Relaxed structures: GaSb/In0.875Al0.125As0.8125Sb0.1875 on GaSb(001)

Each layer is strained to the substrate's lattice, and an alloy is one quasirandom cell.

A superlattice of the two layers (Al4As19Ga24In20Sb29), relaxed in r2SCAN:
96
Lattice="8.6394 0 0 0 8.6394 0 0 0 36.7006" pbc="T T T"
Ga 0.001 4.323 0.731
Ga 8.611 8.628 0.664
Ga 4.337 0.081 0.781
Ga 4.307 4.235 0.827
Sb 2.129 8.635 2.234
Sb 6.503 0.018 2.282
Sb 2.131 4.315 2.3
Sb 6.497 4.296 2.296
Ga 2.125 2.14 3.795
Ga 6.511 2.155 3.834
Ga 2.15 6.491 3.794
Ga 6.484 6.479 3.789
Sb 4.31 2.151 5.312
Sb 4.318 6.484 5.318
Sb 8.637 6.483 5.332
Sb 0.008 2.153 5.37
Ga 4.316 4.317 6.848
Ga 4.318 0 6.854
Ga 0.003 4.327 6.871
Ga 0.001 8.63 6.875
Sb 2.162 4.323 8.396
Sb 6.478 4.321 8.39
Sb 2.163 8.635 8.391
Sb 6.476 8.636 8.385
Ga 2.158 2.155 9.919
Ga 6.484 2.153 9.914
Ga 2.161 6.483 9.926
Ga 6.482 6.485 9.92
Sb 4.324 2.155 11.436
Sb 4.323 6.486 11.442
Sb -0.001 2.146 11.454
Sb 0.001 6.494 11.461
Ga 4.329 4.32 12.949
Ga 0.005 0.004 13.026
Ga 4.318 0.002 12.972
Ga 8.635 4.317 12.964
Sb 2.192 0.009 14.544
Sb 6.453 0.001 14.529
Sb 2.173 4.313 14.461
Sb 6.473 4.323 14.49
Ga 2.205 2.204 16.048
Ga 6.443 2.178 16.038
Ga 2.19 6.439 16.017
Ga 6.456 6.466 16.046
Sb -0.001 2.19 17.485
Sb 0.016 6.467 17.498
Sb 4.333 2.273 17.64
Sb 4.311 6.374 17.601
In 0.08 0.021 19.189
In 4.252 8.626 19.231
Al 4.351 4.345 19.332
In 8.611 4.319 19.265
As 2.239 4.303 20.651
As 2.145 0.025 20.788
As 6.412 4.393 20.792
Sb 6.508 8.561 20.86
In 2.092 6.436 22.201
In 2.173 2.213 22.28
Al 6.582 6.354 22.309
In 6.469 2.257 22.391
As 0.037 2.2 23.843
As 8.586 6.42 23.76
Sb 4.387 6.451 23.78
As 4.283 2.208 23.865
In 0.059 8.618 25.296
In 4.23 0.077 25.381
In 0.002 4.326 25.402
In 4.317 4.265 25.489
As 2.14 4.317 26.942
As 2.137 0.005 26.962
Sb 6.478 0.012 26.991
As 6.498 4.305 26.965
In 2.168 2.194 28.494
In 2.179 6.45 28.472
In 6.467 2.265 28.608
In 6.455 6.373 28.583
As 0.027 2.203 30.026
As 0.034 6.449 30.005
As 4.292 2.292 30.122
As 4.281 6.35 30.096
In 0.063 0.007 31.453
In 4.258 8.628 31.484
In 0.019 4.326 31.57
Al 4.305 4.338 31.572
As 2.145 0.019 33.035
As 2.259 4.304 32.981
As 6.393 4.395 33.009
Sb 6.497 8.561 33.126
Al 6.564 6.334 34.546
In 2.091 6.463 34.488
In 2.174 2.18 34.56
In 6.46 2.279 34.618
As 8.56 6.428 36.021
As 0.01 2.192 36.099
As 4.304 2.178 36.145
Sb 4.395 6.456 36.071
